Relaxed crystal structures

Sr4Cu2O7 (Cmmm), relaxed in r2SCAN:
{"group": "Cmmm", "cell": {"a": 8.123, "b": 15.562, "c": 3.399}, "sites": [["Sr", "4e", 0.25, 0.25, 0], ["Sr", "4g", 0.2685, 0, 0], ["Cu", "4j", 0, 0.3779, 0.5], ["O", "2c", 0.5, 0, 0.5], ["O", "4j", 0, 0.2636, 0.5], ["O", "8q", 0.2274, 0.3806, 0.5]]}

PbCu2O2 (C2/c), relaxed in r2SCAN:
{"group": "C2/c", "cell": {"a": 8.125, "b": 8.349, "c": 6.013, "beta": 132.51}, "sites": [["Pb", "4e", 0, 0.3769, 0.25], ["Cu", "4a", 0, 0, 0], ["Cu", "4c", 0.25, 0.25, 0], ["O", "8f", 0.1709, 0.1803, 0.2074]]}

Ba4Cu2O7 (Cmmm), relaxed in r2SCAN:
{"group": "Cmmm", "cell": {"a": 8.429, "b": 16.289, "c": 3.641}, "sites": [["Ba", "4e", 0.25, 0.25, 0], ["Ba", "4g", 0.2616, 0, 0], ["Cu", "4j", 0, 0.3798, 0.5], ["O", "2c", 0.5, 0, 0.5], ["O", "4j", 0, 0.2698, 0.5], ["O", "8q", 0.2185, 0.3818, 0.5]]}
